Relaxed crystal structures

Dy13Tl2 (P-1), relaxed in r2SCAN:
{"group": "P-1", "cell": {"a": 6.717, "b": 8.544, "c": 8.906, "alpha": 66.52, "beta": 78.87, "gamma": 82.76}, "sites": [["Dy", "1a", 0, 0, 0], ["Dy", "2i", 0.12, 0.4811, 0.7354], ["Dy", "2i", 0.2013, 0.2295, 0.1495], ["Dy", "2i", 0.2556, 0.941, 0.5806], ["Dy", "2i", 0.3059, 0.6554, 0.9704], ["Dy", "2i", 0.3668, 0.4121, 0.3899], ["Dy", "2i", 0.4925, 0.1463, 0.7933], ["Tl", "2i", 0.0584, 0.7721, 0.3778]]}

Dy13Tl2 (C2/m), relaxed in r2SCAN:
{"group": "C2/m", "cell": {"a": 20.495, "b": 4.84, "c": 10.529, "beta": 120.81}, "sites": [["Dy", "2a", 0, 0, 0], ["Tl", "4i", 0.5976, 0, 0.9373], ["Dy", "4i", 0.2069, 0, 0.8775], ["Dy", "4i", 0.8058, 0, 0.8059], ["Dy", "4i", 0.404, 0, 0.7356], ["Dy", "4i", 0.0015, 0, 0.668], ["Dy", "4i", 0.6054, 0, 0.6182], ["Dy", "4i", 0.1946, 0, 0.5259]]}

Mg4Zr (C2/m), relaxed in r2SCAN:
{"group": "C2/m", "cell": {"a": 27.954, "b": 3.134, "c": 7.621, "beta": 137.6}, "sites": [["Mg", "4i", 0.1145, 0, 0.2439], ["Zr", "4i", 0.3112, 0, 0.2342], ["Mg", "4i", 0.5197, 0, 0.2631], ["Mg", "4i", 0.7165, 0, 0.2506], ["Mg", "4i", 0.9163, 0, 0.2457]]}

HfPt4 (I4/m), relaxed in r2SCAN:
{"group": "I4/m", "cell": {"a": 6.332, "c": 4.011}, "sites": [["Hf", "2a", 0, 0, 0], ["Pt", "8h", 0.1982, 0.4009, 0]]}
